Relaxed structures from a DFT study of W on Sn's site in SnO2 (P42/mnm)

They can include metastable forms and reference structures, such as a clean host or a free molecule. Learned potentials proposed many of the starting structures, and made any amorphous part.

A periodic cell (80 O, 39 Sn and 1 W atoms, charge +1, net moment 1 μB), relaxed in HSE06:
120
Lattice="9.5191 -4.7596 -6.4013 -4.7596 -9.5191 6.4013 -9.5191 4.7596 -6.4013" pbc="T T T"
O 0.892 -0.89 -11.263
O 1.445 -3.281 -9.61
O -1.452 -1.457 -9.608
Sn 0 0 -9.586
O -3.281 1.443 -9.61
O -3.847 -5.704 -7.993
O -0.928 -3.846 -7.999
O 3.842 -3.839 -8.008
Sn -2.38 -2.382 -7.996
Sn 2.381 -2.381 -8.001
O -3.833 -0.924 -8.002
O 0.923 -0.922 -8.001
O -5.674 0.923 -8.005
O -3.383 -8.141 -6.401
O -1.486 -6.244 -6.401
O 3.303 -6.218 -6.401
Sn -4.766 -4.756 -6.401
Sn -0.002 -4.764 -6.401
Sn 4.753 -4.757 -6.401
O -3.302 -3.308 -6.401
O 1.459 -3.305 -6.401
O 6.219 -3.304 -6.401
O -6.217 -1.459 -6.401
O -1.455 -1.461 -6.401
Sn -4.757 -0.003 -6.401
Sn 0 0 -6.401
O -8.059 1.462 -6.401
O -3.302 1.46 -6.401
O -5.651 -8.629 -4.861
O -0.945 -8.603 -4.811
O 3.846 -8.595 -4.802
Sn -7.147 -7.135 -4.806
Sn -2.377 -7.134 -4.786
Sn 2.38 -7.139 -4.801
Sn 7.136 -7.145 -4.786
O -3.847 -5.705 -4.81
O 0.914 -5.684 -4.802
O 5.704 -5.676 -4.81
O -5.682 -3.844 -4.798
O -0.928 -3.846 -4.804
O 3.842 -3.839 -4.795
Sn -7.139 -2.38 -4.8
Sn -2.38 -2.382 -4.806
Sn 2.381 -2.381 -4.801
O -8.597 -0.916 -4.798
O -3.833 -0.924 -4.8
O 0.923 -0.922 -4.802
O -5.674 0.923 -4.798
Sn -7.132 2.375 -4.806
O -1.479 -10.963 -3.209
Sn -0.007 -9.514 -3.201
Sn 4.759 -9.525 -3.2
O -3.308 -8.062 -3.206
O 1.454 -8.059 -3.203
O 6.221 -8.067 -3.194
O -6.205 -6.238 -3.208
O -1.461 -6.212 -3.194
O 3.305 -6.219 -3.203
Sn -9.526 -4.754 -3.201
Sn -4.76 -4.765 -3.202
Sn 0.001 -4.754 -3.2
Sn 4.766 -4.765 -3.201
O -8.065 -3.3 -3.198
O -3.298 -3.308 -3.207
O 1.445 -3.281 -3.193
O -10.981 -1.452 -3.207
O -6.214 -1.46 -3.199
O -1.452 -1.457 -3.195
Sn -9.519 0.005 -3.202
Sn -4.753 -0.005 -3.201
Sn 0 0 -3.217
O -3.281 1.443 -3.192
Sn 2.372 -11.894 -1.595
O 0.914 -10.442 -1.603
O -5.682 -8.597 -1.599
O -0.927 -8.596 -1.601
O 3.837 -8.604 -1.604
Sn -7.141 -7.138 -1.6
Sn -2.38 -7.137 -1.595
Sn 2.38 -7.139 -1.601
O -8.602 -5.68 -1.606
O -3.832 -5.673 -1.598
O 0.922 -5.675 -1.603
O -10.464 -3.843 -1.591
O -5.673 -3.835 -1.6
O -0.913 -3.815 -1.591
Sn -11.896 -2.375 -1.615
Sn -7.139 -2.38 -1.6
Sn -2.383 -2.385 -1.615
Sn 2.387 -2.384 -1.595
O -8.606 -0.924 -1.6
O -3.815 -0.917 -1.591
O 0.892 -0.89 -1.54
O -1.458 -10.979 0
O 3.299 -10.981 0
Sn -0.003 -9.517 0
O -3.305 -8.058 0
O 1.457 -8.06 0
O -10.979 -6.215 0
O -6.219 -6.214 0
O -1.458 -6.211 0
Sn -9.513 -4.762 0
Sn -4.758 -4.756 0
Sn 0.006 -4.763 0
O -8.063 -3.301 0
O -3.274 -3.275 0
O -1.377 -1.378 0
W 0 0 0
O 0.914 -10.442 1.603
O -5.682 -8.597 1.599
O -0.927 -8.595 1.601
Sn -7.141 -7.138 1.6
Sn -2.38 -7.137 1.595
O -8.602 -5.68 1.606
O -3.832 -5.673 1.598
O -0.913 -3.815 1.591
O -1.479 -10.962 3.209
O -3.308 -8.062 3.206
O -6.205 -6.238 3.208
O -5.651 -8.629 4.861

The perfect supercell (80 O and 40 Sn atoms), relaxed in HSE06:
120
Lattice="9.5191 -4.7596 -6.4013 -4.7596 -9.5191 6.4013 -9.5191 4.7596 -6.4013" pbc="T T T"
O 0.922 -0.922 -11.202
O 1.458 -3.302 -9.602
O -1.458 -1.458 -9.602
Sn 0 0 -9.602
O -3.302 1.458 -9.602
O -3.838 -5.681 -8.002
O -0.922 -3.838 -8.002
O 3.838 -3.838 -8.002
Sn -2.38 -2.38 -8.002
Sn 2.38 -2.38 -8.002
O -3.838 -0.922 -8.002
O 0.922 -0.922 -8.002
O -5.681 0.922 -8.002
O -3.302 -8.061 -6.401
O -1.458 -6.218 -6.401
O 3.302 -6.218 -6.401
Sn -4.76 -4.76 -6.401
Sn 0 -4.76 -6.401
Sn 4.76 -4.76 -6.401
O -3.302 -3.302 -6.401
O 1.458 -3.302 -6.401
O 6.218 -3.302 -6.401
O -6.218 -1.458 -6.401
O -1.458 -1.458 -6.401
Sn -4.76 0 -6.401
Sn 0 0 -6.401
O -8.061 1.458 -6.401
O -3.302 1.458 -6.401
O -5.681 -8.597 -4.801
O -0.922 -8.597 -4.801
O 3.838 -8.597 -4.801
Sn -7.139 -7.139 -4.801
Sn -2.38 -7.139 -4.801
Sn 2.38 -7.139 -4.801
Sn 7.139 -7.139 -4.801
O -3.838 -5.681 -4.801
O 0.922 -5.681 -4.801
O 5.681 -5.681 -4.801
O -5.681 -3.838 -4.801
O -0.922 -3.838 -4.801
O 3.838 -3.838 -4.801
Sn -7.139 -2.38 -4.801
Sn -2.38 -2.38 -4.801
Sn 2.38 -2.38 -4.801
O -8.597 -0.922 -4.801
O -3.838 -0.922 -4.801
O 0.922 -0.922 -4.801
O -5.681 0.922 -4.801
Sn -7.139 2.38 -4.801
O -1.458 -10.977 -3.201
Sn 0 -9.519 -3.201
Sn 4.76 -9.519 -3.201
O -3.302 -8.061 -3.201
O 1.458 -8.061 -3.201
O 6.218 -8.061 -3.201
O -6.218 -6.218 -3.201
O -1.458 -6.218 -3.201
O 3.302 -6.218 -3.201
Sn -9.519 -4.76 -3.201
Sn -4.76 -4.76 -3.201
Sn 0 -4.76 -3.201
Sn 4.76 -4.76 -3.201
O -8.061 -3.302 -3.201
O -3.302 -3.302 -3.201
O 1.458 -3.302 -3.201
O -10.977 -1.458 -3.201
O -6.218 -1.458 -3.201
O -1.458 -1.458 -3.201
Sn -9.519 0 -3.201
Sn -4.76 0 -3.201
Sn 0 0 -3.201
O -3.302 1.458 -3.201
Sn 2.38 -11.899 -1.6
O 0.922 -10.441 -1.6
O -5.681 -8.597 -1.6
O -0.922 -8.597 -1.6
O 3.838 -8.597 -1.6
Sn -7.139 -7.139 -1.6
Sn -2.38 -7.139 -1.6
Sn 2.38 -7.139 -1.6
O -8.597 -5.681 -1.6
O -3.838 -5.681 -1.6
O 0.922 -5.681 -1.6
O -10.441 -3.838 -1.6
O -5.681 -3.838 -1.6
O -0.922 -3.838 -1.6
Sn -11.899 -2.38 -1.6
Sn -7.139 -2.38 -1.6
Sn -2.38 -2.38 -1.6
Sn 2.38 -2.38 -1.6
O -8.597 -0.922 -1.6
O -3.838 -0.922 -1.6
O 0.922 -0.922 -1.6
O -1.458 -10.977 0
O 3.302 -10.977 0
Sn 0 -9.519 0
O -3.302 -8.061 0
O 1.458 -8.061 0
O -10.977 -6.218 0
O -6.218 -6.218 0
O -1.458 -6.218 0
Sn -9.519 -4.76 0
Sn -4.76 -4.76 0
Sn 0 -4.76 0
O -8.061 -3.302 0
O -3.302 -3.302 0
O -1.458 -1.458 0
Sn 0 0 0
O 0.922 -10.441 1.6
O -5.681 -8.597 1.6
O -0.922 -8.597 1.6
Sn -7.139 -7.139 1.6
Sn -2.38 -7.139 1.6
O -8.597 -5.681 1.6
O -3.838 -5.681 1.6
O -0.922 -3.838 1.6
O -1.458 -10.977 3.201
O -3.302 -8.061 3.201
O -6.218 -6.218 3.201
O -5.681 -8.597 4.801

A periodic cell (80 O, 39 Sn and 1 W atoms, charge +2), relaxed in HSE06:
120
Lattice="9.5191 -4.7596 -6.4013 -4.7596 -9.5191 6.4013 -9.5191 4.7596 -6.4013" pbc="T T T"
O 0.892 -0.888 -11.359
O 1.443 -3.272 -9.624
O -1.427 -1.441 -9.637
Sn 0 0 -9.58
O -3.266 1.435 -9.626
O -3.85 -5.704 -7.99
O -0.916 -3.84 -8.005
O 3.846 -3.837 -8.013
Sn -2.363 -2.385 -7.998
Sn 2.385 -2.381 -8.005
O -3.805 -0.929 -8.012
O 0.923 -0.922 -8.01
O -5.643 0.902 -8.005
O -3.387 -8.137 -6.401
O -1.485 -6.232 -6.401
O 3.301 -6.217 -6.401
Sn 0.009 -4.76 -6.401
Sn 4.746 -4.756 -6.401
Sn -4.762 -4.746 -6.401
O -3.291 -3.305 -6.401
O 1.464 -3.3 -6.401
O 6.203 -3.287 -6.401
O -6.206 -1.466 -6.401
O -1.442 -1.461 -6.401
Sn -4.728 -0.029 -6.401
Sn 0 0 -6.401
O -8.042 1.444 -6.401
O -3.292 1.452 -6.401
O -5.652 -8.631 -4.957
O -0.954 -8.6 -4.821
O 3.846 -8.597 -4.798
Sn 7.132 -7.157 -4.792
Sn -7.188 -7.092 -4.812
Sn -2.373 -7.122 -4.792
Sn 2.38 -7.139 -4.8
O -3.85 -5.703 -4.813
O 0.913 -5.682 -4.798
O 5.713 -5.678 -4.821
O -5.682 -3.843 -4.798
O -0.916 -3.84 -4.798
O 3.846 -3.837 -4.789
Sn -7.139 -2.38 -4.8
Sn -2.363 -2.385 -4.805
Sn 2.385 -2.381 -4.797
O -8.597 -0.917 -4.798
O -3.805 -0.929 -4.791
O 0.923 -0.922 -4.792
O -5.643 0.902 -4.798
Sn -7.091 2.333 -4.812
O -1.494 -10.955 -3.225
Sn -0.021 -9.498 -3.209
Sn 4.757 -9.521 -3.196
O -3.333 -8.079 -3.235
O 1.449 -8.056 -3.203
O 6.234 -8.064 -3.192
O -6.203 -6.248 -3.223
O -1.474 -6.215 -3.192
O 3.311 -6.223 -3.203
Sn -4.762 -4.761 -3.206
Sn 0.002 -4.758 -3.196
Sn 4.78 -4.781 -3.209
Sn -9.54 -4.738 -3.193
O -8.071 -3.296 -3.198
O -3.285 -3.304 -3.209
O 1.443 -3.272 -3.179
O -10.993 -1.455 -3.209
O -6.208 -1.463 -3.198
O -1.427 -1.441 -3.166
Sn -9.517 0.002 -3.206
Sn -4.739 -0.021 -3.193
Sn 0 0 -3.222
O -3.266 1.436 -3.176
Sn 2.331 -11.852 -1.589
O 0.883 -10.421 -1.604
O -5.683 -8.597 -1.609
O -0.955 -8.59 -1.611
O 3.837 -8.602 -1.603
Sn -7.145 -7.138 -1.604
Sn -2.396 -7.134 -1.596
Sn 2.38 -7.139 -1.601
O -8.606 -5.682 -1.612
O -3.844 -5.679 -1.603
O 0.922 -5.677 -1.603
O -10.473 -3.841 -1.581
O -5.673 -3.837 -1.603
O -0.91 -3.816 -1.589
Sn -11.892 -2.362 -1.609
Sn -7.139 -2.38 -1.602
Sn -2.387 -2.397 -1.609
Sn 2.428 -2.427 -1.589
O -8.606 -0.922 -1.603
O -3.806 -0.919 -1.581
O 0.892 -0.888 -1.444
O -1.467 -10.971 0
O 3.282 -10.963 0
Sn -0.032 -9.49 0
O -3.317 -8.058 0
O 1.446 -8.053 0
O -10.963 -6.233 0
O -6.224 -6.219 0
O -1.469 -6.214 0
Sn -9.506 -4.763 0
Sn -4.769 -4.76 0
Sn 0.002 -4.774 0
O -8.061 -3.302 0
O -3.274 -3.287 0
O -1.372 -1.382 0
W 0 0 0
O 0.883 -10.421 1.604
O -5.683 -8.597 1.609
O -0.955 -8.59 1.61
Sn -7.145 -7.138 1.604
Sn -2.396 -7.134 1.596
O -8.606 -5.682 1.612
O -3.844 -5.679 1.603
O -0.91 -3.816 1.589
O -1.494 -10.954 3.225
O -3.333 -8.078 3.235
O -6.203 -6.248 3.222
O -5.651 -8.631 4.957

A periodic cell (80 O, 39 Sn and 1 W atoms, charge +1, net moment 1 μB), relaxed in HSE06:
120
Lattice="9.5191 -4.7596 -6.4013 -4.7596 -9.5191 6.4013 -9.5191 4.7596 -6.4013" pbc="T T T"
O 0.892 -0.891 -11.264
O 1.445 -3.282 -9.611
O -1.452 -1.457 -9.609
Sn 0 0 -9.587
O -3.28 1.443 -9.611
O -3.846 -5.705 -7.994
O -0.927 -3.846 -8
O 3.842 -3.839 -8.009
Sn -2.379 -2.382 -7.997
Sn 2.382 -2.381 -8.002
O -3.832 -0.924 -8.003
O 0.923 -0.922 -8.002
O -5.673 0.923 -8.006
O -3.383 -8.141 -6.402
O -1.486 -6.244 -6.402
O 3.304 -6.218 -6.402
Sn -4.765 -4.756 -6.402
Sn -0.001 -4.764 -6.402
Sn 4.754 -4.757 -6.402
O -3.302 -3.308 -6.402
O 1.46 -3.305 -6.402
O 6.22 -3.305 -6.402
O -6.216 -1.46 -6.402
O -1.454 -1.461 -6.402
Sn -4.756 -0.003 -6.402
Sn 0.001 0 -6.402
O -8.058 1.461 -6.402
O -3.301 1.46 -6.402
O -5.651 -8.629 -4.862
O -0.944 -8.603 -4.811
O 3.846 -8.595 -4.803
Sn -7.146 -7.135 -4.807
Sn -2.376 -7.134 -4.787
Sn 2.38 -7.14 -4.802
Sn 7.137 -7.145 -4.787
O -3.846 -5.705 -4.811
O 0.914 -5.684 -4.803
O 5.705 -5.676 -4.811
O -5.681 -3.844 -4.799
O -0.927 -3.846 -4.805
O 3.842 -3.839 -4.796
Sn -7.139 -2.38 -4.801
Sn -2.379 -2.382 -4.807
Sn 2.382 -2.381 -4.802
O -8.597 -0.916 -4.799
O -3.832 -0.924 -4.801
O 0.923 -0.922 -4.803
O -5.673 0.922 -4.799
Sn -7.131 2.375 -4.807
O -1.478 -10.963 -3.21
Sn -0.006 -9.514 -3.202
Sn 4.759 -9.525 -3.2
O -3.307 -8.062 -3.207
O 1.454 -8.059 -3.204
O 6.221 -8.067 -3.195
O -6.204 -6.238 -3.209
O -1.461 -6.212 -3.195
O 3.306 -6.22 -3.204
Sn -9.526 -4.754 -3.202
Sn -4.76 -4.765 -3.203
Sn 0.001 -4.754 -3.201
Sn 4.767 -4.765 -3.202
O -8.065 -3.3 -3.199
O -3.298 -3.308 -3.208
O 1.445 -3.282 -3.194
O -10.98 -1.452 -3.208
O -6.213 -1.46 -3.199
O -1.452 -1.457 -3.196
Sn -9.518 0.005 -3.203
Sn -4.752 -0.006 -3.202
Sn 0 0 -3.218
O -3.281 1.443 -3.193
Sn 2.373 -11.894 -1.596
O 0.915 -10.442 -1.604
O -5.682 -8.597 -1.6
O -0.927 -8.596 -1.602
O 3.838 -8.604 -1.604
Sn -7.141 -7.139 -1.601
Sn -2.379 -7.137 -1.596
Sn 2.38 -7.14 -1.602
O -8.601 -5.68 -1.607
O -3.831 -5.673 -1.599
O 0.923 -5.675 -1.604
O -10.463 -3.843 -1.592
O -5.673 -3.835 -1.601
O -0.912 -3.815 -1.592
Sn -11.895 -2.375 -1.616
Sn -7.139 -2.38 -1.601
Sn -2.382 -2.385 -1.616
Sn 2.388 -2.385 -1.596
O -8.605 -0.925 -1.6
O -3.815 -0.917 -1.592
O 0.892 -0.891 -1.541
O -1.457 -10.979 -0.001
O 3.3 -10.981 -0.001
Sn -0.002 -9.517 -0.001
O -3.304 -8.059 -0.001
O 1.458 -8.06 -0.001
O -10.978 -6.215 -0.001
O -6.218 -6.215 -0.001
O -1.457 -6.211 -0.001
Sn -9.513 -4.762 -0.001
Sn -4.757 -4.756 -0.001
Sn 0.006 -4.763 -0.001
O -8.063 -3.301 -0.001
O -3.273 -3.275 -0.001
O -1.376 -1.378 -0.001
W 0 0 -0.001
O 0.914 -10.442 1.602
O -5.682 -8.597 1.598
O -0.927 -8.596 1.6
Sn -7.141 -7.139 1.599
Sn -2.379 -7.137 1.594
O -8.601 -5.68 1.605
O -3.831 -5.673 1.597
O -0.912 -3.815 1.59
O -1.478 -10.963 3.208
O -3.307 -8.062 3.205
O -6.204 -6.238 3.207
O -5.651 -8.629 4.86

The perfect supercell (80 O and 40 Sn atoms), relaxed in DD-r2SCAN:
120
Lattice="9.5191 -4.7596 -6.4013 -4.7596 -9.5191 6.4013 -9.5191 4.7596 -6.4013" pbc="T T T"
O 0.922 -0.922 -11.202
O 1.458 -3.301 -9.602
O -1.458 -1.458 -9.602
Sn 0 0 -9.602
O -3.301 1.458 -9.602
O -3.838 -5.681 -8.002
O -0.922 -3.838 -8.002
O 3.838 -3.838 -8.002
Sn -2.38 -2.38 -8.002
Sn 2.38 -2.38 -8.002
O -3.838 -0.922 -8.002
O 0.922 -0.922 -8.002
O -5.681 0.922 -8.002
O -3.301 -8.061 -6.401
O -1.458 -6.218 -6.401
O 3.301 -6.218 -6.401
Sn -4.76 -4.76 -6.401
Sn 0 -4.76 -6.401
Sn 4.76 -4.76 -6.401
O -3.301 -3.301 -6.401
O 1.458 -3.301 -6.401
O 6.218 -3.301 -6.401
O -6.218 -1.458 -6.401
O -1.458 -1.458 -6.401
Sn -4.76 0 -6.401
Sn 0 0 -6.401
O -8.061 1.458 -6.401
O -3.301 1.458 -6.401
O -5.681 -8.598 -4.801
O -0.922 -8.598 -4.801
O 3.838 -8.598 -4.801
Sn -7.139 -7.139 -4.801
Sn -2.38 -7.139 -4.801
Sn 2.38 -7.139 -4.801
Sn 7.139 -7.139 -4.801
O -3.838 -5.681 -4.801
O 0.922 -5.681 -4.801
O 5.681 -5.681 -4.801
O -5.681 -3.838 -4.801
O -0.922 -3.838 -4.801
O 3.838 -3.838 -4.801
Sn -7.139 -2.38 -4.801
Sn -2.38 -2.38 -4.801
Sn 2.38 -2.38 -4.801
O -8.598 -0.922 -4.801
O -3.838 -0.922 -4.801
O 0.922 -0.922 -4.801
O -5.681 0.922 -4.801
Sn -7.139 2.38 -4.801
O -1.458 -10.977 -3.201
Sn 0 -9.519 -3.201
Sn 4.76 -9.519 -3.201
O -3.301 -8.061 -3.201
O 1.458 -8.061 -3.201
O 6.218 -8.061 -3.201
O -6.218 -6.218 -3.201
O -1.458 -6.218 -3.201
O 3.301 -6.218 -3.201
Sn -9.519 -4.76 -3.201
Sn -4.76 -4.76 -3.201
Sn 0 -4.76 -3.201
Sn 4.76 -4.76 -3.201
O -8.061 -3.301 -3.201
O -3.301 -3.301 -3.201
O 1.458 -3.301 -3.201
O -10.977 -1.458 -3.201
O -6.218 -1.458 -3.201
O -1.458 -1.458 -3.201
Sn -9.519 0 -3.201
Sn -4.76 0 -3.201
Sn 0 0 -3.201
O -3.301 1.458 -3.201
Sn 2.38 -11.899 -1.6
O 0.922 -10.441 -1.6
O -5.681 -8.598 -1.6
O -0.922 -8.598 -1.6
O 3.838 -8.598 -1.6
Sn -7.139 -7.139 -1.6
Sn -2.38 -7.139 -1.6
Sn 2.38 -7.139 -1.6
O -8.598 -5.681 -1.6
O -3.838 -5.681 -1.6
O 0.922 -5.681 -1.6
O -10.441 -3.838 -1.6
O -5.681 -3.838 -1.6
O -0.922 -3.838 -1.6
Sn -11.899 -2.38 -1.6
Sn -7.139 -2.38 -1.6
Sn -2.38 -2.38 -1.6
Sn 2.38 -2.38 -1.6
O -8.598 -0.922 -1.6
O -3.838 -0.922 -1.6
O 0.922 -0.922 -1.6
O -1.458 -10.977 0
O 3.301 -10.977 0
Sn 0 -9.519 0
O -3.301 -8.061 0
O 1.458 -8.061 0
O -10.977 -6.218 0
O -6.218 -6.218 0
O -1.458 -6.218 0
Sn -9.519 -4.76 0
Sn -4.76 -4.76 0
Sn 0 -4.76 0
O -8.061 -3.301 0
O -3.301 -3.301 0
O -1.458 -1.458 0
Sn 0 0 0
O 0.922 -10.441 1.6
O -5.681 -8.598 1.6
O -0.922 -8.598 1.6
Sn -7.139 -7.139 1.6
Sn -2.38 -7.139 1.6
O -8.598 -5.681 1.6
O -3.838 -5.681 1.6
O -0.922 -3.838 1.6
O -1.458 -10.977 3.201
O -3.301 -8.061 3.201
O -6.218 -6.218 3.201
O -5.681 -8.598 4.801

The perfect supercell (80 O and 40 Sn atoms), relaxed in HISS:
120
Lattice="9.5191 -4.7596 -6.4013 -4.7596 -9.5191 6.4013 -9.5191 4.7596 -6.4013" pbc="T T T"
O 0.921 -0.921 -11.202
O 1.459 -3.301 -9.602
O -1.459 -1.459 -9.602
Sn 0 0 -9.602
O -3.301 1.459 -9.602
O -3.839 -5.68 -8.002
O -0.921 -3.839 -8.002
O 3.839 -3.839 -8.002
Sn -2.38 -2.38 -8.002
Sn 2.38 -2.38 -8.002
O -3.839 -0.921 -8.002
O 0.921 -0.921 -8.002
O -5.68 0.921 -8.002
O -3.301 -8.06 -6.401
O -1.459 -6.218 -6.401
O 3.301 -6.218 -6.401
Sn -4.76 -4.76 -6.401
Sn 0 -4.76 -6.401
Sn 4.76 -4.76 -6.401
O -3.301 -3.301 -6.401
O 1.459 -3.301 -6.401
O 6.218 -3.301 -6.401
O -6.218 -1.459 -6.401
O -1.459 -1.459 -6.401
Sn -4.76 0 -6.401
Sn 0 0 -6.401
O -8.06 1.459 -6.401
O -3.301 1.459 -6.401
O -5.68 -8.598 -4.801
O -0.921 -8.598 -4.801
O 3.839 -8.598 -4.801
Sn -7.139 -7.139 -4.801
Sn -2.38 -7.139 -4.801
Sn 2.38 -7.139 -4.801
Sn 7.139 -7.139 -4.801
O -3.839 -5.68 -4.801
O 0.921 -5.68 -4.801
O 5.68 -5.68 -4.801
O -5.68 -3.839 -4.801
O -0.921 -3.839 -4.801
O 3.839 -3.839 -4.801
Sn -7.139 -2.38 -4.801
Sn -2.38 -2.38 -4.801
Sn 2.38 -2.38 -4.801
O -8.598 -0.921 -4.801
O -3.839 -0.921 -4.801
O 0.921 -0.921 -4.801
O -5.68 0.921 -4.801
Sn -7.139 2.38 -4.801
O -1.459 -10.978 -3.201
Sn 0 -9.519 -3.201
Sn 4.76 -9.519 -3.201
O -3.301 -8.06 -3.201
O 1.459 -8.06 -3.201
O 6.218 -8.06 -3.201
O -6.218 -6.218 -3.201
O -1.459 -6.218 -3.201
O 3.301 -6.218 -3.201
Sn -9.519 -4.76 -3.201
Sn -4.76 -4.76 -3.201
Sn 0 -4.76 -3.201
Sn 4.76 -4.76 -3.201
O -8.06 -3.301 -3.201
O -3.301 -3.301 -3.201
O 1.459 -3.301 -3.201
O -10.978 -1.459 -3.201
O -6.218 -1.459 -3.201
O -1.459 -1.459 -3.201
Sn -9.519 0 -3.201
Sn -4.76 0 -3.201
Sn 0 0 -3.201
O -3.301 1.459 -3.201
Sn 2.38 -11.899 -1.6
O 0.921 -10.44 -1.6
O -5.68 -8.598 -1.6
O -0.921 -8.598 -1.6
O 3.839 -8.598 -1.6
Sn -7.139 -7.139 -1.6
Sn -2.38 -7.139 -1.6
Sn 2.38 -7.139 -1.6
O -8.598 -5.68 -1.6
O -3.839 -5.68 -1.6
O 0.921 -5.68 -1.6
O -10.44 -3.839 -1.6
O -5.68 -3.839 -1.6
O -0.921 -3.839 -1.6
Sn -11.899 -2.38 -1.6
Sn -7.139 -2.38 -1.6
Sn -2.38 -2.38 -1.6
Sn 2.38 -2.38 -1.6
O -8.598 -0.921 -1.6
O -3.839 -0.921 -1.6
O 0.921 -0.921 -1.6
O -1.459 -10.978 0
O 3.301 -10.978 0
Sn 0 -9.519 0
O -3.301 -8.06 0
O 1.459 -8.06 0
O -10.978 -6.218 0
O -6.218 -6.218 0
O -1.459 -6.218 0
Sn -9.519 -4.76 0
Sn -4.76 -4.76 0
Sn 0 -4.76 0
O -8.06 -3.301 0
O -3.301 -3.301 0
O -1.459 -1.459 0
Sn 0 0 0
O 0.921 -10.44 1.6
O -5.68 -8.598 1.6
O -0.921 -8.598 1.6
Sn -7.139 -7.139 1.6
Sn -2.38 -7.139 1.6
O -8.598 -5.68 1.6
O -3.839 -5.68 1.6
O -0.921 -3.839 1.6
O -1.459 -10.978 3.201
O -3.301 -8.06 3.201
O -6.218 -6.218 3.201
O -5.68 -8.598 4.801

The perfect supercell (80 O and 40 Sn atoms), relaxed in r2SCAN:
120
Lattice="9.5191 -4.7596 -6.4013 -4.7596 -9.5191 6.4013 -9.5191 4.7596 -6.4013" pbc="T T T"
O 0.924 -0.924 -11.202
O 1.456 -3.304 -9.602
O -1.456 -1.456 -9.602
Sn 0 0 -9.602
O -3.304 1.456 -9.602
O -3.836 -5.683 -8.002
O -0.924 -3.836 -8.002
O 3.836 -3.836 -8.002
Sn -2.38 -2.38 -8.002
Sn 2.38 -2.38 -8.002
O -3.836 -0.924 -8.002
O 0.924 -0.924 -8.002
O -5.683 0.924 -8.002
O -3.304 -8.063 -6.401
O -1.456 -6.216 -6.401
O 3.304 -6.216 -6.401
Sn -4.76 -4.76 -6.401
Sn 0 -4.76 -6.401
Sn 4.76 -4.76 -6.401
O -3.304 -3.304 -6.401
O 1.456 -3.304 -6.401
O 6.216 -3.304 -6.401
O -6.216 -1.456 -6.401
O -1.456 -1.456 -6.401
Sn -4.76 0 -6.401
Sn 0 0 -6.401
O -8.063 1.456 -6.401
O -3.304 1.456 -6.401
O -5.683 -8.595 -4.801
O -0.924 -8.595 -4.801
O 3.836 -8.595 -4.801
Sn -7.139 -7.139 -4.801
Sn -2.38 -7.139 -4.801
Sn 2.38 -7.139 -4.801
Sn 7.139 -7.139 -4.801
O -3.836 -5.683 -4.801
O 0.924 -5.683 -4.801
O 5.683 -5.683 -4.801
O -5.683 -3.836 -4.801
O -0.924 -3.836 -4.801
O 3.836 -3.836 -4.801
Sn -7.139 -2.38 -4.801
Sn -2.38 -2.38 -4.801
Sn 2.38 -2.38 -4.801
O -8.595 -0.924 -4.801
O -3.836 -0.924 -4.801
O 0.924 -0.924 -4.801
O -5.683 0.924 -4.801
Sn -7.139 2.38 -4.801
O -1.456 -10.975 -3.201
Sn 0 -9.519 -3.201
Sn 4.76 -9.519 -3.201
O -3.304 -8.063 -3.201
O 1.456 -8.063 -3.201
O 6.216 -8.063 -3.201
O -6.216 -6.216 -3.201
O -1.456 -6.216 -3.201
O 3.304 -6.216 -3.201
Sn -9.519 -4.76 -3.201
Sn -4.76 -4.76 -3.201
Sn 0 -4.76 -3.201
Sn 4.76 -4.76 -3.201
O -8.063 -3.304 -3.201
O -3.304 -3.304 -3.201
O 1.456 -3.304 -3.201
O -10.975 -1.456 -3.201
O -6.216 -1.456 -3.201
O -1.456 -1.456 -3.201
Sn -9.519 0 -3.201
Sn -4.76 0 -3.201
Sn 0 0 -3.201
O -3.304 1.456 -3.201
Sn 2.38 -11.899 -1.6
O 0.924 -10.443 -1.6
O -5.683 -8.595 -1.6
O -0.924 -8.595 -1.6
O 3.836 -8.595 -1.6
Sn -7.139 -7.139 -1.6
Sn -2.38 -7.139 -1.6
Sn 2.38 -7.139 -1.6
O -8.595 -5.683 -1.6
O -3.836 -5.683 -1.6
O 0.924 -5.683 -1.6
O -10.443 -3.836 -1.6
O -5.683 -3.836 -1.6
O -0.924 -3.836 -1.6
Sn -11.899 -2.38 -1.6
Sn -7.139 -2.38 -1.6
Sn -2.38 -2.38 -1.6
Sn 2.38 -2.38 -1.6
O -8.595 -0.924 -1.6
O -3.836 -0.924 -1.6
O 0.924 -0.924 -1.6
O -1.456 -10.975 0
O 3.304 -10.975 0
Sn 0 -9.519 0
O -3.304 -8.063 0
O 1.456 -8.063 0
O -10.975 -6.216 0
O -6.216 -6.216 0
O -1.456 -6.216 0
Sn -9.519 -4.76 0
Sn -4.76 -4.76 0
Sn 0 -4.76 0
O -8.063 -3.304 0
O -3.304 -3.304 0
O -1.456 -1.456 0
Sn 0 0 0
O 0.924 -10.443 1.6
O -5.683 -8.595 1.6
O -0.924 -8.595 1.6
Sn -7.139 -7.139 1.6
Sn -2.38 -7.139 1.6
O -8.595 -5.683 1.6
O -3.836 -5.683 1.6
O -0.924 -3.836 1.6
O -1.456 -10.975 3.201
O -3.304 -8.063 3.201
O -6.216 -6.216 3.201
O -5.683 -8.595 4.801
